Relaxed structures from a DFT study of an O vacancy near the interface of amorphous HfO2 on amorphous InGaZn4O7

They can include metastable forms and reference structures, such as a clean host or a free molecule. Learned potentials proposed many of the starting structures, and made any amorphous part.

A periodic cell (Ga11Hf40In11O156Zn44, charge +2), relaxed in r2SCAN:
262
Lattice="11 0 0 0 11 0 0 0 26.5684" pbc="T T T"
O 4.348 8.645 0.136
In 2.419 2.614 0.54
O 2.868 6.538 0.637
O 10.908 7.151 0.585
Zn 0.176 10.705 0.769
O 6.761 9.042 0.897
O 9.641 9.591 0.986
Zn 7.279 7.17 1.069
O 6.033 5.654 1.184
Zn 5.757 1.765 1.337
O 1.494 4.34 1.287
Zn 2.776 8.393 1.432
O 1.756 9.973 1.598
O 5.063 10.951 1.579
In 7.92 10.59 1.697
Zn 4.333 6.078 1.941
Zn 6.963 4.356 2.19
Zn 10.104 7.924 2.184
O 8.82 4.121 2.332
Zn 3.259 10.979 2.282
O 2.659 1.861 2.456
O 5.407 3.324 2.452
Zn 5.484 9.124 2.53
O 8.379 7.063 2.744
O 7.398 1.333 2.787
O 4.15 7.831 2.858
Zn 1.516 5.074 3.055
Ga 8.738 2.501 3.242
O 10.219 1.399 3.375
Zn 1.053 1.875 3.585
O 3.468 5.405 3.58
O 0.159 6.361 3.608
O 7.033 9.779 3.585
In 3.817 3.253 3.767
O 10.17 8.947 3.93
In 9.134 5.531 4.061
O 4.03 10.668 4.1
Zn 5.938 0.349 4.246
Zn 8.092 8.395 4.327
O 1.748 3.511 4.389
Zn 10.19 10.801 4.506
Ga 3.593 7.035 4.615
O 2.167 8.358 4.551
Ga 0.419 7.823 4.749
O 8.257 3.553 4.759
O 1.237 0.295 5.031
O 5.118 2.19 5.03
Ga 2.72 10.037 5.16
Zn 6.536 3.359 5.598
O 8.182 6.931 5.59
O 5.088 7.447 5.601
Zn 1.121 4.689 5.86
O 10.195 5.099 5.91
O 9.064 10.631 6.066
O 2.467 6.097 6.188
O 6.092 10.911 6.286
Zn 9.45 3.349 6.444
Ga 1.173 1.332 6.598
Zn 6.482 6.444 6.572
O 0.111 7.936 6.557
Zn 5.352 9.087 6.619
Zn 4.695 1.293 6.703
O 0.401 2.972 6.842
O 5.522 4.609 6.8
O 3.306 9.485 6.857
Ga 7.746 0.516 6.972
O 7.823 2.428 7.083
O 2.868 1.133 7.317
In 9.519 6.611 7.335
Zn 10.236 9.612 7.315
Zn 3.776 5.281 7.436
Zn 2.027 7.655 7.539
O 0.234 0.252 7.746
O 7.735 5.496 8.057
O 6.338 8.119 8.127
Ga 2.682 10.464 8.435
O 5.236 2.01 8.464
In 6.603 3.632 8.498
Zn 0.717 3.89 8.665
O 10.741 5.56 8.724
O 9.413 8.421 8.688
O 7.675 0.155 8.754
O 2.678 4.137 8.802
O 3.529 6.845 8.765
O 1.525 9.057 8.845
Zn 3.361 2.346 9.19
Zn 4.675 8.324 9.307
Ga 0.306 0.938 9.46
O 4.247 10.219 9.525
Zn 5.765 0.53 9.609
In 6.805 6.416 9.683
O 2.119 0.777 9.808
O 10.782 2.625 9.794
In 7.743 9.314 9.814
O 5.391 4.87 10.02
In 10.988 8.96 10.29
In 3.323 5.509 10.42
O 10.131 10.911 10.377
Zn 8.281 1.315 10.463
O 7.402 3.095 10.459
Ga 10.351 5.897 10.464
O 6.126 8.07 10.742
O 8.503 6.118 10.908
O 4.118 2.096 11.026
O 0.583 7.121 11.04
O 6.923 10.99 11.11
Zn 5.612 3.325 11.414
O 9.012 8.874 11.483
In 3.377 10.977 11.505
Zn 8.481 4.255 11.649
O 10.477 4.547 11.73
Zn 10.808 2.625 11.765
O 3.769 6.984 11.929
O 1.608 9.82 11.898
O 2.359 4.606 12.068
Zn 2.105 7.975 12.121
O 9.125 1.605 12.308
Zn 9.478 10.632 12.262
Zn 2.779 2.655 12.389
Ga 5.219 7.982 12.496
Zn 8.38 7.405 12.552
O 4.764 9.758 12.559
O 1.052 1.815 12.964
Zn 6.413 10.812 12.967
Zn 0.594 5.463 13.082
O 5.165 4.031 13.184
O 6.591 7.064 13.342
O 3.758 0.946 13.447
O 8.203 4.116 13.559
Zn 3.484 5.067 13.668
O 1.449 7.128 13.73
Zn 1.079 10.873 13.68
O 6.562 1.641 13.797
Ga 8.296 2.283 13.873
Zn 6.507 5.132 13.934
O 9.605 6.673 13.871
O 10.24 9.978 13.902
Zn 10.798 8.13 14.331
O 7.205 9.611 14.302
O 2.963 3.195 14.384
O 10.946 4.271 14.626
Zn 4.099 10.272 14.581
Hf 4.821 2.248 14.701
O 4.555 8.217 14.694
O 2.203 9.74 14.863
Hf 1.142 2.688 14.98
O 9.338 1.546 15.198
Hf 9.282 5.259 15.313
Hf 2.618 7.724 15.378
Hf 8.791 10.322 15.419
O 3.102 5.758 15.462
Hf 6.54 7.886 15.507
O 0.994 0.867 15.633
O 7.258 5.928 15.572
O 4.777 0.688 16.022
O 5.079 3.776 16.073
O 0.678 7.91 16.137
O 8.494 8.355 16.139
O 8.168 3.781 16.213
O 7.565 0.458 16.587
O 10.3 9.976 16.672
O 1.839 3.321 16.799
Hf 1.354 10.255 16.867
O 5.375 6.566 17.012
O 5.903 9.104 17.028
O 9.788 6.01 17.091
O 2.951 8.767 17.142
Hf 8.736 2.102 17.209
Hf 3.369 4.667 17.171
Hf 6.586 4.747 17.354
Hf 10.16 7.991 17.488
Hf 5.84 0.074 17.673
O 1.946 0.671 18.118
O 10.226 3.513 18.069
Hf 4.49 7.937 18.173
O 10.121 1.018 18.299
O 7.244 2.876 18.328
O 2.975 6.262 18.414
Hf 0.898 2.289 18.471
O 4.888 4.308 18.526
O 0.494 9.261 18.633
O 7.679 5.867 18.744
O 8.82 8.667 18.972
O 4.692 9.901 18.978
O 7.44 0.264 19.065
O 5.099 1.512 19.225
O 2.287 3.816 19.193
Hf 9.564 5.128 19.166
O 0.177 6.684 19.241
Hf 9.301 10.642 19.598
O 5.596 7.437 19.857
Hf 4.161 3.265 20.097
Hf 1.786 5.647 20.121
Hf 7.173 2.018 20.286
Hf 7.643 7.669 20.269
O 8.608 3.654 20.421
Hf 1.076 8.84 20.443
O 0.544 1.988 20.455
Hf 4.351 0.006 20.574
O 2.395 10.334 20.691
O 10.887 4.664 20.787
O 2.644 7.521 20.803
O 8.931 1.161 20.892
O 8.908 6.379 20.981
O 10.836 10.377 21.044
O 3.3 1.712 21.139
O 5.889 3.439 21.119
O 3.432 4.852 21.311
O 8.343 9.563 21.344
O 6.138 0.575 21.484
Hf 9.994 2.783 21.564
Hf 4.67 7.412 21.705
Hf 1.521 0.828 21.826
O 4.752 9.466 21.887
O 10.941 7.902 22.022
O 6.725 7.99 22.168
O 1.327 5.814 22.413
Hf 10.14 5.906 22.497
O 5.727 5.918 22.634
O 1.452 2.978 22.74
Hf 6.662 10.039 22.669
O 7.826 2.566 22.809
Hf 9.941 9.911 22.904
Hf 6.472 4.092 22.967
O 1.315 9.696 23.045
O 10.794 1.067 23.074
Hf 2.686 4.405 23.208
O 10.182 3.933 23.26
O 3.588 7.472 23.413
Hf 1.544 7.639 23.423
O 8.213 5.488 23.526
O 2.618 0.777 23.615
O 4.563 3.462 23.564
O 8.287 10.884 23.663
O 8.88 8.282 23.795
Hf 7.068 7.122 24.097
O 5.747 0.635 24.284
O 10.947 6.799 24.515
O 6.103 8.968 24.526
Hf 4.097 1.745 24.605
Hf 0.295 2.551 24.554
Hf 7.727 1.543 24.664
O 2.395 5.743 24.809
Hf 1.797 10.446 24.94
Zn 8.961 4.246 24.988
O 10.702 9.854 24.986
O 2.303 3.076 25.07
O 6.978 3.55 25.062
O 5.534 6.161 25.206
O 9.447 2.128 25.319
O 2.095 8.481 25.264
Hf 3.854 7.202 25.458
O 10.827 4.254 25.705
Hf 9.819 8.134 25.656
O 3.622 0.074 25.804
O 8.155 7.036 25.917
O 0.978 1.065 26.149
Hf 5.518 10.191 26.114
Zn 5.625 4.423 26.174
O 4.545 2.698 26.447
Hf 1.024 5.68 26.369
O 7.085 0.668 26.537

A periodic cell (Ga11Hf40In11O156Zn44, charge +1, net moment 1 μB), relaxed in r2SCAN:
262
Lattice="11 0 0 0 11 0 0 0 26.5684" pbc="T T T"
O 4.347 8.582 0.138
In 2.476 2.592 0.548
O 10.937 7.078 0.583
O 2.908 6.445 0.66
O 6.761 8.928 0.88
O 9.72 9.528 0.917
Zn 0.189 10.827 1.045
Zn 7.334 7.059 1.1
Zn 5.798 1.726 1.348
O 1.471 4.274 1.305
O 6.152 5.515 1.302
Zn 2.812 8.308 1.466
O 1.824 9.916 1.533
O 5.136 10.904 1.539
In 7.956 10.484 1.561
Zn 4.41 6.003 1.961
Zn 10.168 7.914 2.169
Zn 3.322 10.919 2.219
O 7.666 1.423 2.293
O 2.74 1.798 2.43
Ga 9.168 2.341 2.53
O 5.361 3.22 2.46
Zn 5.546 9.068 2.503
O 8.912 4.081 2.655
Zn 6.867 4.362 2.712
O 10.508 1.088 2.791
O 8.431 7.171 2.755
O 4.221 7.766 2.869
Zn 1.516 5.034 3.065
O 7.066 9.902 3.536
Zn 1.164 1.792 3.564
O 3.47 5.356 3.587
O 0.184 6.322 3.678
In 3.819 3.194 3.801
O 10.287 8.962 3.885
In 9.073 5.672 4.139
O 3.995 10.595 4.063
Zn 5.831 0.187 4.38
O 1.725 3.446 4.39
Zn 8.209 8.599 4.357
Zn 10.29 10.812 4.427
O 2.21 8.335 4.536
O 7.115 4.868 4.597
Ga 3.61 6.985 4.626
Ga 0.468 7.805 4.765
O 1.244 0.301 5.033
O 5.14 2.054 5.017
Ga 2.732 10.001 5.186
Zn 6.445 3.368 5.538
O 8.291 7.198 5.656
O 5.073 7.372 5.681
Zn 1.066 4.697 5.824
O 10.068 5.01 5.917
O 9.072 10.623 5.928
Zn 6.549 6.152 6.102
O 2.414 6.089 6.166
O 6.086 10.827 6.364
Ga 1.194 1.359 6.599
Zn 9.525 3.324 6.645
O 0.149 7.952 6.57
Zn 4.726 1.278 6.748
O 7.835 2.461 6.772
Zn 5.356 8.952 6.786
Ga 7.77 0.516 6.886
O 0.469 3.02 6.901
O 5.371 4.507 6.866
O 3.307 9.471 6.887
O 2.881 1.119 7.314
In 9.482 6.666 7.347
Zn 10.239 9.64 7.254
Zn 3.734 5.343 7.439
Zn 2.039 7.707 7.551
O 0.15 0.329 7.705
O 7.654 5.543 7.955
O 6.314 8.344 8.38
O 5.241 2.024 8.49
In 6.536 3.708 8.483
Ga 2.707 10.492 8.462
O 7.749 0.281 8.699
Zn 0.723 3.94 8.725
O 10.685 5.578 8.715
O 3.516 6.904 8.738
O 9.408 8.493 8.662
O 2.653 4.183 8.882
O 1.503 9.133 8.855
Zn 3.359 2.393 9.203
Ga 0.29 0.979 9.431
Zn 5.791 0.542 9.584
In 6.771 6.52 9.594
Zn 4.592 8.335 9.631
O 4.228 10.272 9.606
O 2.1 0.849 9.791
O 10.703 2.654 9.778
In 7.719 9.384 9.793
O 5.385 4.95 10.057
In 10.929 8.998 10.242
Zn 8.319 1.382 10.406
O 7.388 3.144 10.425
In 3.319 5.583 10.421
O 10.131 10.963 10.376
Ga 10.325 5.946 10.458
O 8.477 6.144 10.855
O 6.242 8.085 10.902
O 0.561 7.175 11.01
O 6.951 0.047 11.073
O 4.084 2.178 11.054
Zn 5.599 3.391 11.403
In 3.371 0.056 11.528
O 9.016 8.912 11.467
Zn 8.465 4.303 11.622
O 3.758 7.351 11.572
O 10.492 4.591 11.717
Zn 10.775 2.654 11.752
O 1.593 9.938 11.938
Zn 2.044 8.074 12.085
O 2.436 4.744 12.158
Zn 9.487 10.665 12.248
O 9.109 1.633 12.3
Zn 2.756 2.737 12.405
Zn 8.312 7.435 12.496
Ga 5.202 8.039 12.56
O 4.783 9.844 12.609
Zn 6.46 10.835 12.936
O 1.035 1.899 12.969
Zn 0.632 5.482 13.062
O 5.165 4.031 13.219
O 6.562 7.047 13.384
O 3.723 1.003 13.465
O 8.213 4.134 13.544
O 1.462 7.171 13.693
Zn 1.079 10.911 13.691
O 6.567 1.645 13.812
Zn 3.507 5.016 13.818
Ga 8.298 2.302 13.868
Zn 6.522 5.13 13.94
O 9.554 6.701 13.853
O 10.234 10 13.896
Zn 10.77 8.137 14.285
O 7.202 9.6 14.282
O 2.943 3.2 14.432
O 10.957 4.317 14.624
O 4.529 8.163 14.617
Zn 4.1 10.298 14.564
Hf 4.82 2.244 14.707
O 2.223 9.765 14.886
Hf 1.112 2.705 14.999
O 9.342 1.558 15.192
Hf 9.282 5.282 15.303
Hf 2.596 7.737 15.365
Hf 8.777 10.324 15.398
O 3.058 5.771 15.537
Hf 6.54 7.865 15.499
O 0.975 0.865 15.616
O 7.261 5.915 15.596
O 4.776 0.681 16.019
O 5.059 3.778 16.089
O 0.65 7.928 16.098
O 8.479 8.352 16.129
O 8.182 3.78 16.212
O 7.555 0.461 16.564
O 10.275 9.982 16.664
O 1.817 3.313 16.823
Hf 1.335 10.254 16.856
O 5.379 6.558 17.015
O 5.865 9.101 16.984
O 9.801 6.009 17.096
Hf 8.738 2.094 17.208
Hf 3.355 4.646 17.225
O 2.926 8.732 17.15
Hf 6.587 4.726 17.361
Hf 10.14 7.994 17.47
Hf 5.841 0.06 17.666
O 1.946 0.66 18.101
O 10.231 3.502 18.07
Hf 4.481 7.911 18.175
O 10.125 1.008 18.296
O 7.238 2.856 18.322
Hf 0.89 2.267 18.491
O 2.99 6.244 18.462
O 4.893 4.282 18.551
O 0.457 9.266 18.623
O 7.685 5.832 18.751
O 8.8 8.633 18.949
O 7.454 0.248 19.038
O 4.703 9.87 18.966
O 5.084 1.48 19.219
O 2.299 3.789 19.209
Hf 9.575 5.11 19.182
O 0.206 6.693 19.282
Hf 9.309 10.605 19.586
O 5.59 7.402 19.858
Hf 4.167 3.221 20.117
Hf 1.789 5.614 20.167
Hf 7.188 1.985 20.291
Hf 7.643 7.634 20.272
O 8.631 3.615 20.407
Hf 1.061 8.783 20.424
O 0.563 1.94 20.47
Hf 4.347 10.96 20.568
O 2.386 10.29 20.671
O 10.902 4.628 20.786
O 2.636 7.492 20.846
O 8.945 1.12 20.875
O 8.922 6.35 20.986
O 10.836 10.323 21.045
O 5.899 3.406 21.117
O 3.314 1.66 21.179
O 3.448 4.825 21.326
O 8.324 9.503 21.302
O 6.15 0.517 21.446
Hf 10.008 2.741 21.575
Hf 4.675 7.351 21.718
Hf 1.525 0.764 21.854
O 4.747 9.415 21.872
O 10.946 7.879 22.035
O 6.724 7.924 22.166
O 1.334 5.777 22.418
Hf 10.143 5.879 22.526
Hf 6.656 9.98 22.644
O 5.713 5.867 22.684
O 7.83 2.523 22.766
O 1.451 2.947 22.752
Hf 9.951 9.841 22.903
Hf 6.467 4.04 22.984
O 10.774 1.046 23.055
O 1.354 9.673 23.06
Hf 2.693 4.362 23.227
O 10.188 3.898 23.265
O 3.609 7.435 23.435
Hf 1.567 7.616 23.427
O 4.555 3.401 23.546
O 8.209 5.436 23.523
O 8.288 10.829 23.601
O 2.535 0.772 23.689
O 8.879 8.217 23.79
Hf 7.08 7.071 24.125
O 5.724 0.588 24.2
O 10.958 6.746 24.502
O 6.101 8.908 24.5
Hf 7.736 1.464 24.625
Hf 4.1 1.693 24.604
Hf 0.318 2.485 24.568
O 2.403 5.701 24.811
O 10.683 9.798 24.915
O 6.987 3.476 25.049
Zn 8.97 4.179 24.966
Hf 1.767 10.393 25.015
O 2.314 3.065 25.089
O 9.443 2.079 25.318
O 5.569 6.105 25.284
O 2.079 8.414 25.284
Hf 3.871 7.127 25.478
O 10.826 4.193 25.716
Hf 9.849 8.096 25.668
O 3.635 0.011 25.796
O 8.19 6.985 25.923
Hf 5.514 10.12 26.078
O 0.971 1.036 26.179
Zn 5.756 4.357 26.296
O 7.133 0.461 26.362
O 4.594 2.625 26.429
Hf 1.042 5.612 26.374

A periodic cell (Ga11Hf40In11O156Zn44), relaxed in r2SCAN:
262
Lattice="11 0 0 0 11 0 0 0 26.5684" pbc="T T T"
O 4.375 8.637 0.133
In 2.463 2.663 0.561
O 2.941 6.495 0.645
O 10.946 7.135 0.608
O 6.786 9.001 0.903
O 9.748 9.604 0.955
Zn 7.333 7.105 1.146
Zn 0.111 0.135 1.215
O 1.818 10.032 1.236
O 1.499 4.363 1.3
O 6.173 5.526 1.338
Zn 5.897 1.739 1.351
Zn 2.803 8.387 1.411
In 7.988 10.547 1.629
O 5.124 10.95 1.564
Zn 4.424 6.033 1.964
Zn 10.158 8.012 2.198
Zn 3.277 10.978 2.166
O 7.744 1.45 2.418
O 2.615 1.814 2.443
O 5.337 3.204 2.459
Zn 5.531 9.114 2.515
O 8.918 4.027 2.647
Ga 9.399 2.243 2.655
Zn 6.943 4.232 2.653
O 8.444 7.235 2.779
O 4.184 7.81 2.844
Zn 1.49 5.092 3.073
Zn 0.897 1.87 3.496
O 3.466 5.383 3.583
O 0.163 6.406 3.637
O 7.042 9.902 3.582
In 3.752 3.185 3.757
O 10.285 9.094 3.941
O 3.977 10.567 4.005
In 9.058 5.646 4.063
Zn 5.798 0.228 4.336
O 1.701 3.486 4.345
O 10.017 1.839 4.48
Zn 8.222 8.664 4.479
O 7.089 4.838 4.56
Ga 3.599 7.005 4.599
O 2.189 8.33 4.552
Zn 10.201 10.898 4.681
Ga 0.426 7.854 4.764
O 1.292 0.283 5.032
O 5.063 2.056 5.005
Ga 2.73 10.007 5.168
Zn 6.433 3.327 5.478
O 8.278 7.143 5.657
O 5.064 7.366 5.659
Zn 1.059 4.673 5.826
O 10.055 4.932 5.832
Zn 9.602 3.03 6.049
Zn 6.532 6.112 6.033
O 8.926 10.358 6.069
O 2.414 6.066 6.215
O 6.029 10.827 6.347
Ga 1.205 1.339 6.572
O 0.117 7.881 6.573
Zn 4.701 1.279 6.744
O 7.803 2.39 6.711
Zn 5.385 8.96 6.706
Ga 7.719 0.47 6.905
O 0.515 2.994 6.884
O 5.381 4.494 6.854
O 3.308 9.454 6.872
In 9.479 6.534 7.306
Zn 10.236 9.541 7.345
O 2.873 1.104 7.353
Zn 3.729 5.278 7.461
Zn 2.013 7.648 7.538
O 0.122 0.299 7.665
O 7.661 5.49 7.978
O 6.364 8.327 8.318
In 6.604 3.638 8.411
Ga 2.685 10.454 8.444
O 5.247 2.006 8.483
O 7.715 0.254 8.725
Zn 0.677 3.878 8.674
O 10.716 5.559 8.718
O 9.42 8.384 8.735
O 3.507 6.887 8.819
O 1.467 9.092 8.816
O 2.641 4.143 8.87
Zn 3.338 2.348 9.193
Ga 0.262 0.926 9.403
Zn 4.656 8.349 9.42
Zn 5.772 0.531 9.602
In 6.765 6.451 9.588
O 4.216 10.244 9.576
O 2.069 0.777 9.802
O 10.716 2.601 9.792
In 7.73 9.336 9.781
O 5.372 4.888 10.024
In 10.961 8.943 10.296
Zn 8.296 1.338 10.423
O 7.389 3.103 10.404
In 3.317 5.508 10.44
O 10.128 10.893 10.372
Ga 10.311 5.904 10.452
O 6.083 7.997 10.83
O 8.459 6.117 10.87
O 4.092 2.098 11.033
O 0.559 7.11 11.061
O 6.926 10.982 11.086
Zn 5.594 3.353 11.368
O 8.967 8.873 11.489
In 3.354 10.986 11.518
Zn 8.438 4.26 11.627
O 10.44 4.543 11.716
Zn 10.794 2.616 11.753
O 1.607 9.802 11.915
O 2.315 4.601 12.077
O 3.734 6.911 12.063
Zn 2.081 7.957 12.159
Zn 9.448 10.625 12.25
O 9.104 1.596 12.298
Zn 2.763 2.667 12.391
Zn 8.334 7.385 12.532
Ga 5.197 7.953 12.545
O 4.742 9.742 12.576
Zn 6.405 10.788 12.945
O 1.037 1.817 12.967
Zn 0.577 5.449 13.063
O 5.16 4.02 13.173
O 6.576 7.046 13.406
O 3.744 0.94 13.462
O 8.192 4.104 13.553
Zn 3.487 5.106 13.64
Zn 1.065 10.866 13.69
O 6.555 1.62 13.794
O 1.415 7.115 13.766
Ga 8.289 2.272 13.869
O 9.57 6.665 13.873
O 10.227 9.972 13.893
Zn 6.499 5.106 13.962
Zn 10.766 8.117 14.344
O 7.19 9.606 14.304
O 2.966 3.205 14.383
O 10.943 4.265 14.628
Zn 4.099 10.266 14.595
Hf 4.82 2.245 14.695
O 4.544 8.216 14.727
O 2.2 9.73 14.879
Hf 1.15 2.691 14.984
O 9.327 1.531 15.199
Hf 9.283 5.252 15.326
Hf 2.605 7.714 15.406
Hf 8.775 10.325 15.407
O 3.117 5.755 15.47
Hf 6.535 7.864 15.531
O 0.995 0.862 15.624
O 7.265 5.903 15.603
O 4.78 0.694 16.033
O 5.098 3.768 16.075
O 8.487 8.349 16.139
O 8.189 3.761 16.231
O 0.67 7.924 16.157
O 7.553 0.46 16.579
O 10.286 9.978 16.655
O 1.852 3.311 16.803
Hf 1.341 10.255 16.869
O 5.398 6.571 17.035
O 5.9 9.109 17.038
O 9.809 6.012 17.099
Hf 8.738 2.08 17.24
Hf 3.388 4.649 17.177
O 2.937 8.758 17.173
Hf 6.607 4.733 17.387
Hf 10.14 8.002 17.497
Hf 5.846 0.081 17.688
O 1.969 0.664 18.106
O 10.251 3.507 18.079
Hf 4.496 7.933 18.198
O 10.153 1.012 18.299
O 7.265 2.89 18.361
O 2.992 6.247 18.402
Hf 0.918 2.276 18.491
O 4.902 4.292 18.539
O 0.438 9.312 18.652
O 7.705 5.848 18.762
O 7.488 0.312 19.049
O 8.8 8.67 18.963
O 4.708 9.895 18.988
O 5.084 1.503 19.23
O 2.32 3.8 19.197
Hf 9.597 5.12 19.19
O 0.213 6.731 19.27
Hf 9.337 10.633 19.619
O 5.618 7.432 19.873
Hf 4.177 3.24 20.122
Hf 1.817 5.641 20.139
Hf 7.224 2.031 20.343
Hf 7.666 7.668 20.3
O 8.675 3.652 20.433
Hf 1.083 8.813 20.435
O 0.623 1.945 20.472
Hf 4.369 10.993 20.592
O 2.411 10.31 20.72
O 10.959 4.655 20.763
O 2.687 7.523 20.772
O 8.99 1.167 20.892
O 8.956 6.383 20.996
O 5.91 3.465 21.111
O 10.867 10.357 21.078
O 3.35 1.682 21.24
O 3.444 4.848 21.314
O 8.345 9.545 21.319
O 6.179 0.549 21.455
Hf 10.09 2.779 21.574
Hf 4.688 7.404 21.731
Hf 1.553 0.778 21.913
O 4.78 9.46 21.893
O 10.976 7.936 22.049
O 6.75 7.961 22.188
O 1.352 5.846 22.418
Hf 10.168 5.926 22.545
O 1.446 2.998 22.745
O 5.695 5.916 22.695
Hf 6.687 10.02 22.668
O 7.785 2.553 22.761
Hf 9.983 9.899 22.948
O 10.77 1.108 23.041
Hf 6.462 4.093 22.997
O 1.357 9.735 23.145
O 10.194 3.962 23.242
Hf 2.696 4.413 23.23
O 3.611 7.53 23.438
O 4.559 3.445 23.541
O 8.216 5.489 23.545
Hf 1.568 7.678 23.477
O 8.303 10.884 23.629
O 2.466 0.845 23.795
O 8.897 8.281 23.821
O 5.732 0.637 24.217
Hf 7.111 7.126 24.163
O 10.953 6.804 24.522
O 6.126 8.962 24.519
Hf 7.73 1.528 24.635
Hf 4.095 1.749 24.628
Hf 0.355 2.52 24.577
O 2.416 5.778 24.793
Zn 9 4.217 24.968
O 10.677 9.874 24.963
O 2.344 3.161 25.087
O 6.984 3.531 25.052
Hf 1.767 10.437 25.181
O 9.451 2.159 25.27
O 5.593 6.152 25.301
O 2.066 8.428 25.342
Hf 3.898 7.181 25.475
O 10.87 4.25 25.691
Hf 9.86 8.175 25.724
O 3.676 0.065 25.819
O 8.195 7.063 25.961
Hf 5.546 10.183 26.103
O 0.975 1.158 26.178
Zn 5.761 4.397 26.319
O 7.122 0.58 26.421
O 4.587 2.676 26.437
Hf 1.059 5.686 26.369
